Relaxed structures from a DFT study of RhCl(CO)2 adsorbed on Rh(111) precovered with 9.9 O per nm²

They can include metastable forms and reference structures, such as a clean host or a free molecule. Learned potentials proposed many of the starting structures, and made any amorphous part.

A slab (C2ClO12Rh65), relaxed in rev-vdW-DF2 with the first 32 atoms held:
80
Lattice="10.7803 0 0 -5.3901 9.336 0 0 0 25" pbc="T T F"
Rh 0 1.556 6
Rh 2.695 1.556 6
Rh 5.39 1.556 6
Rh 8.085 1.556 6
Rh -1.347 3.89 6
Rh 1.347 3.89 6
Rh 4.043 3.89 6
Rh 6.738 3.89 6
Rh -2.695 6.224 6
Rh 0 6.224 6
Rh 2.695 6.224 6
Rh 5.39 6.224 6
Rh -4.043 8.558 6
Rh -1.348 8.558 6
Rh 1.348 8.558 6
Rh 4.043 8.558 6
Rh 1.347 0.778 8.2
Rh 4.043 0.778 8.2
Rh 6.738 0.778 8.2
Rh 9.433 0.778 8.2
Rh 0 3.112 8.2
Rh 2.695 3.112 8.2
Rh 5.39 3.112 8.2
Rh 8.085 3.112 8.2
Rh -1.347 5.446 8.2
Rh 1.347 5.446 8.2
Rh 4.043 5.446 8.2
Rh 6.738 5.446 8.2
Rh -2.695 7.78 8.2
Rh 0 7.78 8.2
Rh 2.695 7.78 8.2
Rh 5.39 7.78 8.2
Rh 4.043 2.34 10.333
Rh 2.685 0.006 10.378
Rh 1.365 2.333 10.383
Rh 6.746 2.332 10.395
Rh 9.428 2.339 10.368
Rh -2.687 4.66 10.387
Rh 0.01 4.66 10.355
Rh 2.702 4.676 10.427
Rh 5.382 4.677 10.385
Rh -4.038 6.998 10.352
Rh -1.341 6.998 10.388
Rh 1.332 6.996 10.36
Rh 4.039 6.987 10.375
Rh 0.012 9.329 10.375
Rh 2.705 9.333 10.361
Rh 5.388 9.331 10.382
Rh -0.017 1.532 12.542
Rh 1.324 8.586 12.536
Rh 5.432 1.53 12.623
Rh 8.078 1.553 12.591
Rh -1.38 3.821 12.632
Rh 6.758 3.869 12.601
Rh -0.007 6.254 12.627
Rh -4.069 8.633 12.64
Rh -1.289 8.552 12.6
Rh 4.03 8.641 12.579
Rh 2.701 1.531 12.674
Rh 4.059 3.917 12.688
Rh -2.736 6.232 12.714
Rh 2.714 6.246 12.658
Rh 5.315 6.246 12.669
Rh 1.318 3.864 12.799
O 5.465 3.072 13.849
O -1.335 5.402 13.825
O -2.676 7.863 13.828
O 5.33 7.879 13.848
O 4.11 0.73 13.862
O -0.086 2.941 13.883
O 2.735 3.082 13.9
O 6.669 5.402 13.852
O 1.367 5.537 13.875
O 2.639 7.914 13.931
Cl 8.188 1.441 14.969
Rh 1.476 8.849 15.367
C 0.514 7.346 15.917
O -0.1 6.502 16.389
C 5.776 0.529 16.466
O 5.084 1.18 17.108

A slab (C2ClO12Rh65), relaxed in rev-vdW-DF2 with the first 32 atoms held:
80
Lattice="10.7803 0 0 -5.3901 9.336 0 0 0 25" pbc="T T F"
Rh 0 1.556 6
Rh 2.695 1.556 6
Rh 5.39 1.556 6
Rh 8.085 1.556 6
Rh -1.347 3.89 6
Rh 1.347 3.89 6
Rh 4.043 3.89 6
Rh 6.738 3.89 6
Rh -2.695 6.224 6
Rh 0 6.224 6
Rh 2.695 6.224 6
Rh 5.39 6.224 6
Rh -4.043 8.558 6
Rh -1.348 8.558 6
Rh 1.348 8.558 6
Rh 4.043 8.558 6
Rh 1.347 0.778 8.2
Rh 4.043 0.778 8.2
Rh 6.738 0.778 8.2
Rh 9.433 0.778 8.2
Rh 0 3.112 8.2
Rh 2.695 3.112 8.2
Rh 5.39 3.112 8.2
Rh 8.085 3.112 8.2
Rh -1.347 5.446 8.2
Rh 1.347 5.446 8.2
Rh 4.043 5.446 8.2
Rh 6.738 5.446 8.2
Rh -2.695 7.78 8.2
Rh 0 7.78 8.2
Rh 2.695 7.78 8.2
Rh 5.39 7.78 8.2
Rh 1.348 2.334 10.33
Rh 2.7 0.009 10.37
Rh 4.041 2.335 10.394
Rh 6.737 2.337 10.385
Rh 9.429 2.332 10.396
Rh 0.013 4.67 10.351
Rh 2.696 4.679 10.428
Rh 5.385 4.661 10.351
Rh 8.087 4.66 10.386
Rh -1.352 7.008 10.363
Rh 1.351 7 10.386
Rh 4.057 6.997 10.363
Rh 6.738 6.997 10.389
Rh 0.009 9.331 10.359
Rh 2.691 9.333 10.364
Rh 5.382 9.325 10.395
Rh -0.067 1.516 12.634
Rh 5.401 1.49 12.607
Rh 8.1 1.573 12.576
Rh -1.381 3.887 12.62
Rh 6.762 3.856 12.634
Rh 0.043 6.203 12.556
Rh 2.627 6.25 12.639
Rh 5.397 6.255 12.636
Rh -4.103 8.539 12.628
Rh -1.323 8.594 12.622
Rh 1.29 8.573 12.618
Rh 4.038 8.572 12.557
Rh 2.653 1.535 12.668
Rh 1.332 3.905 12.684
Rh -2.664 6.245 12.708
Rh 4.057 3.858 12.78
O -0.078 3.079 13.844
O -1.229 5.468 13.846
O 3.992 5.534 13.845
O 1.266 0.727 13.867
O 5.477 2.993 13.87
O 2.649 3.08 13.894
O 6.73 5.416 13.853
O -2.687 7.852 13.851
O 2.676 7.879 13.948
O -0.004 9.321 13.928
Cl 8.033 1.458 14.955
Rh 3.853 8.798 15.387
C 4.732 7.253 15.964
C 10.368 0.436 16.487
O 5.292 6.382 16.453
O 0.301 1.06 17.131

A slab (C2ClO12Rh65), relaxed in rev-vdW-DF2 with the first 32 atoms held:
80
Lattice="10.7803 0 0 -5.3901 9.336 0 0 0 25" pbc="T T F"
Rh 0 1.556 6
Rh 2.695 1.556 6
Rh 5.39 1.556 6
Rh 8.085 1.556 6
Rh -1.347 3.89 6
Rh 1.347 3.89 6
Rh 4.043 3.89 6
Rh 6.738 3.89 6
Rh -2.695 6.224 6
Rh 0 6.224 6
Rh 2.695 6.224 6
Rh 5.39 6.224 6
Rh -4.043 8.558 6
Rh -1.348 8.558 6
Rh 1.348 8.558 6
Rh 4.043 8.558 6
Rh 1.347 0.778 8.2
Rh 4.043 0.778 8.2
Rh 6.738 0.778 8.2
Rh 9.433 0.778 8.2
Rh 0 3.112 8.2
Rh 2.695 3.112 8.2
Rh 5.39 3.112 8.2
Rh 8.085 3.112 8.2
Rh -1.347 5.446 8.2
Rh 1.347 5.446 8.2
Rh 4.043 5.446 8.2
Rh 6.738 5.446 8.2
Rh -2.695 7.78 8.2
Rh 0 7.78 8.2
Rh 2.695 7.78 8.2
Rh 5.39 7.78 8.2
Rh 10.767 0.006 10.374
Rh -1.34 2.338 10.402
Rh 1.361 2.338 10.385
Rh 4.038 2.328 10.362
Rh 6.742 2.329 10.399
Rh 8.089 4.649 10.366
Rh 0.009 4.662 10.357
Rh 2.703 4.674 10.424
Rh 5.383 4.667 10.374
Rh -4.03 7.007 10.365
Rh -1.348 6.998 10.378
Rh 1.335 6.995 10.36
Rh 4.04 6.986 10.365
Rh -2.703 9.334 10.378
Rh 0.02 9.334 10.366
Rh 2.707 9.335 10.361
Rh -1.324 8.528 12.533
Rh 1.335 8.584 12.538
Rh -0.041 1.532 12.623
Rh 5.432 1.5 12.638
Rh 8.087 1.565 12.598
Rh -1.402 3.9 12.642
Rh 6.766 3.868 12.597
Rh 5.331 6.216 12.615
Rh -2.698 6.292 12.606
Rh -0.027 6.287 12.629
Rh -4.03 8.528 12.621
Rh 4.016 8.619 12.578
Rh 4.082 3.924 12.669
Rh 2.721 6.25 12.652
Rh 2.725 1.534 12.83
Rh 1.313 3.886 12.811
O 5.471 3.069 13.849
O 6.736 5.454 13.808
O 5.336 7.788 13.818
O 4.149 0.597 13.897
O 1.275 0.704 13.879
O -0.132 3.046 13.879
O 2.77 3.179 13.925
O -1.382 5.51 13.852
O 1.351 5.568 13.863
O 2.637 7.906 13.946
Cl 8.155 1.443 14.975
Rh 1.491 8.822 15.399
C 0.593 7.289 15.974
C 5.798 0.471 16.532
O 0.029 6.419 16.461
O 5.108 1.1 17.198

A slab (C2ClO12Rh65), relaxed in rev-vdW-DF2 with the first 32 atoms held:
80
Lattice="10.7803 0 0 -5.3901 9.336 0 0 0 25" pbc="T T F"
Rh 0 1.556 6
Rh 2.695 1.556 6
Rh 5.39 1.556 6
Rh 8.085 1.556 6
Rh -1.347 3.89 6
Rh 1.347 3.89 6
Rh 4.043 3.89 6
Rh 6.738 3.89 6
Rh -2.695 6.224 6
Rh 0 6.224 6
Rh 2.695 6.224 6
Rh 5.39 6.224 6
Rh -4.043 8.558 6
Rh -1.348 8.558 6
Rh 1.348 8.558 6
Rh 4.043 8.558 6
Rh 1.347 0.778 8.2
Rh 4.043 0.778 8.2
Rh 6.738 0.778 8.2
Rh 9.433 0.778 8.2
Rh 0 3.112 8.2
Rh 2.695 3.112 8.2
Rh 5.39 3.112 8.2
Rh 8.085 3.112 8.2
Rh -1.347 5.446 8.2
Rh 1.347 5.446 8.2
Rh 4.043 5.446 8.2
Rh 6.738 5.446 8.2
Rh -2.695 7.78 8.2
Rh 0 7.78 8.2
Rh 2.695 7.78 8.2
Rh 5.39 7.78 8.2
Rh 4.041 2.34 10.33
Rh 9.419 2.329 10.343
Rh 1.346 6.997 10.332
Rh 6.735 7 10.335
Rh 2.693 0 10.39
Rh 10.776 -0.001 10.382
Rh 1.357 2.334 10.378
Rh 6.742 2.329 10.398
Rh -2.689 4.662 10.38
Rh 0.004 4.674 10.383
Rh 2.697 4.675 10.425
Rh 5.382 4.673 10.389
Rh -1.347 6.994 10.388
Rh 4.045 6.983 10.383
Rh 0.014 9.333 10.378
Rh 2.696 9.323 10.387
Rh 8.069 1.532 12.608
Rh -0.047 1.555 12.554
Rh 5.414 1.567 12.627
Rh -1.384 3.848 12.555
Rh 6.795 3.872 12.612
Rh -2.674 6.174 12.645
Rh -4.074 8.612 12.641
Rh 1.346 8.602 12.591
Rh 4.076 8.63 12.574
Rh 2.666 1.554 12.655
Rh 4.06 3.929 12.685
Rh -0.022 6.201 12.651
Rh 2.731 6.22 12.68
Rh 5.374 6.221 12.695
Rh -1.361 8.562 12.666
Rh 1.295 3.867 12.751
O 4.055 0.794 13.843
O 5.468 3.11 13.847
O -2.729 7.768 13.825
O 0.024 7.792 13.827
O -0.156 3.024 13.867
O 2.706 3.093 13.878
O 6.785 5.388 13.875
O 1.342 5.478 13.88
O 2.724 7.897 13.891
O 5.354 7.863 13.867
Cl 8.12 1.462 14.999
Rh 2.436 8.562 15.813
C 2.272 6.847 16.497
O 2.188 5.797 16.95
C 2.149 9.237 17.503
O 7.353 0.327 18.553

A slab (C2ClO12Rh65), relaxed in rev-vdW-DF2 with the first 32 atoms held:
80
Lattice="10.7803 0 0 -5.3901 9.336 0 0 0 25" pbc="T T F"
Rh 0 1.556 6
Rh 2.695 1.556 6
Rh 5.39 1.556 6
Rh 8.085 1.556 6
Rh -1.347 3.89 6
Rh 1.347 3.89 6
Rh 4.043 3.89 6
Rh 6.738 3.89 6
Rh -2.695 6.224 6
Rh 0 6.224 6
Rh 2.695 6.224 6
Rh 5.39 6.224 6
Rh -4.043 8.558 6
Rh -1.348 8.558 6
Rh 1.348 8.558 6
Rh 4.043 8.558 6
Rh 1.347 0.778 8.2
Rh 4.043 0.778 8.2
Rh 6.738 0.778 8.2
Rh 9.433 0.778 8.2
Rh 0 3.112 8.2
Rh 2.695 3.112 8.2
Rh 5.39 3.112 8.2
Rh 8.085 3.112 8.2
Rh -1.347 5.446 8.2
Rh 1.347 5.446 8.2
Rh 4.043 5.446 8.2
Rh 6.738 5.446 8.2
Rh -2.695 7.78 8.2
Rh 0 7.78 8.2
Rh 2.695 7.78 8.2
Rh 5.39 7.78 8.2
Rh -1.348 2.335 10.324
Rh 4.046 2.338 10.341
Rh -4.044 7.004 10.324
Rh 1.35 7.005 10.338
Rh 5.404 0.014 10.391
Rh 1.348 2.329 10.374
Rh 6.736 2.33 10.416
Rh 0.002 4.665 10.375
Rh 2.716 4.671 10.39
Rh 5.386 4.666 10.421
Rh 8.075 4.662 10.353
Rh -1.345 6.997 10.374
Rh 4.04 6.997 10.409
Rh -2.695 9.333 10.376
Rh 2.69 9.335 10.412
Rh 5.384 9.332 10.351
Rh 2.605 1.507 12.611
Rh 0.003 1.571 12.56
Rh 1.243 3.849 12.597
Rh -1.337 3.896 12.551
Rh -2.692 6.24 12.553
Rh -0.084 6.178 12.63
Rh -1.44 8.494 12.596
Rh -4.033 8.565 12.557
Rh 5.38 1.527 12.689
Rh 8.071 1.553 12.663
Rh 4.01 3.91 12.686
Rh 2.679 6.194 12.695
Rh 5.376 6.222 12.663
Rh 1.312 8.574 12.692
Rh 4.045 8.568 12.747
Rh 6.735 3.898 12.78
O 3.954 0.701 13.824
O 2.587 3.079 13.818
O 1.251 5.372 13.849
O -0.11 7.74 13.843
O 9.517 0.872 13.863
O 8.221 3.146 13.853
O 6.829 5.556 13.858
O 2.65 7.759 13.896
O 5.51 7.817 13.859
O 5.32 3.076 14.016
C 3.518 2.029 16.147
Rh 5.16 2.942 16.122
O 2.529 1.484 16.355
Cl 7.137 4.1 16.399
C 5.147 2.844 17.956
O 5.152 2.785 19.1

A slab (C2ClO12Rh65), relaxed in rev-vdW-DF2 with the first 32 atoms held:
80
Lattice="10.7803 0 0 -5.3901 9.336 0 0 0 25" pbc="T T F"
Rh 0 1.556 6
Rh 2.695 1.556 6
Rh 5.39 1.556 6
Rh 8.085 1.556 6
Rh -1.348 3.89 6
Rh 1.348 3.89 6
Rh 4.043 3.89 6
Rh 6.738 3.89 6
Rh -2.695 6.224 6
Rh 0 6.224 6
Rh 2.695 6.224 6
Rh 5.39 6.224 6
Rh -4.043 8.558 6
Rh -1.348 8.558 6
Rh 1.348 8.558 6
Rh 4.043 8.558 6
Rh 1.348 0.778 8.2
Rh 4.043 0.778 8.2
Rh 6.738 0.778 8.2
Rh 9.433 0.778 8.2
Rh 0 3.112 8.2
Rh 2.695 3.112 8.2
Rh 5.39 3.112 8.2
Rh 8.085 3.112 8.2
Rh -1.348 5.446 8.2
Rh 1.348 5.446 8.2
Rh 4.043 5.446 8.2
Rh 6.738 5.446 8.2
Rh -2.695 7.78 8.2
Rh 0 7.78 8.2
Rh 2.695 7.78 8.2
Rh 5.39 7.78 8.2
Rh -1.348 2.336 10.323
Rh 4.046 2.338 10.34
Rh -4.043 7.004 10.323
Rh 1.35 7.005 10.338
Rh 5.404 0.014 10.391
Rh 1.348 2.329 10.373
Rh 6.736 2.33 10.416
Rh 0.003 4.665 10.374
Rh 2.716 4.671 10.39
Rh 5.387 4.666 10.42
Rh 8.075 4.662 10.353
Rh -1.345 6.997 10.374
Rh 4.04 6.997 10.409
Rh -2.695 9.333 10.375
Rh 2.69 9.335 10.412
Rh 5.385 9.332 10.351
Rh 2.606 1.507 12.612
Rh 0.004 1.571 12.559
Rh 1.244 3.849 12.596
Rh -1.336 3.896 12.551
Rh -2.691 6.241 12.553
Rh -0.084 6.178 12.629
Rh -1.44 8.496 12.596
Rh -4.033 8.565 12.557
Rh 5.381 1.527 12.69
Rh 8.071 1.552 12.662
Rh 4.011 3.911 12.686
Rh 2.68 6.194 12.694
Rh 5.376 6.222 12.663
Rh 1.313 8.573 12.691
Rh 4.045 8.568 12.746
Rh 6.735 3.898 12.779
O 3.955 0.701 13.825
O 2.587 3.079 13.818
O 1.251 5.372 13.848
O -0.11 7.74 13.842
O 9.517 0.872 13.862
O 8.221 3.146 13.852
O 6.829 5.555 13.857
O 2.65 7.759 13.895
O 5.51 7.816 13.859
O 5.321 3.076 14.017
C 3.515 2.042 16.148
Rh 5.15 2.969 16.121
O 2.533 1.484 16.358
Cl 7.141 4.104 16.398
C 5.111 2.924 17.958
O 5.1 2.903 19.103

A slab (O10Rh64), relaxed in rev-vdW-DF2 with the first 32 atoms held:
74
Lattice="10.7803 0 0 -5.3901 9.336 0 0 0 25" pbc="T T F"
Rh 0 1.556 6
Rh 2.695 1.556 6
Rh 5.39 1.556 6
Rh 8.085 1.556 6
Rh -1.347 3.89 6
Rh 1.347 3.89 6
Rh 4.043 3.89 6
Rh 6.738 3.89 6
Rh -2.695 6.224 6
Rh 0 6.224 6
Rh 2.695 6.224 6
Rh 5.39 6.224 6
Rh -4.043 8.558 6
Rh -1.348 8.558 6
Rh 1.348 8.558 6
Rh 4.043 8.558 6
Rh 1.347 0.778 8.2
Rh 4.043 0.778 8.2
Rh 6.738 0.778 8.2
Rh 9.433 0.778 8.2
Rh 0 3.112 8.2
Rh 2.695 3.112 8.2
Rh 5.39 3.112 8.2
Rh 8.085 3.112 8.2
Rh -1.347 5.446 8.2
Rh 1.347 5.446 8.2
Rh 4.043 5.446 8.2
Rh 6.738 5.446 8.2
Rh -2.695 7.78 8.2
Rh 0 7.78 8.2
Rh 2.695 7.78 8.2
Rh 5.39 7.78 8.2
Rh 1.352 2.332 10.335
Rh 2.7 0.006 10.374
Rh 8.084 0 10.351
Rh -1.345 2.336 10.377
Rh 4.037 2.335 10.398
Rh 6.729 2.341 10.369
Rh 0.016 4.67 10.353
Rh 2.697 4.67 10.423
Rh 5.382 4.665 10.356
Rh 8.087 4.663 10.383
Rh -1.35 7.01 10.364
Rh 1.351 7 10.389
Rh 4.057 6.997 10.361
Rh 6.737 6.996 10.391
Rh 0.001 9.334 10.352
Rh 5.389 9.327 10.391
Rh 8.091 1.581 12.502
Rh 5.415 1.481 12.613
Rh 6.763 3.846 12.637
Rh -1.392 3.879 12.625
Rh 0.04 6.196 12.557
Rh -4.116 8.536 12.631
Rh -1.303 8.598 12.622
Rh 1.312 8.573 12.641
Rh 4.006 8.579 12.573
Rh -0.092 1.499 12.652
Rh 2.644 1.528 12.677
Rh 1.334 3.901 12.686
Rh -2.667 6.247 12.7
Rh 2.634 6.267 12.65
Rh 5.385 6.25 12.655
Rh 4.051 3.859 12.787
O -0.092 3.071 13.846
O 6.734 5.41 13.847
O -1.235 5.464 13.84
O -2.679 7.855 13.837
O 1.241 0.714 13.869
O 5.485 2.988 13.875
O 2.643 3.072 13.896
O 3.998 5.525 13.862
O 2.706 7.879 13.876
O 0.008 9.334 13.948
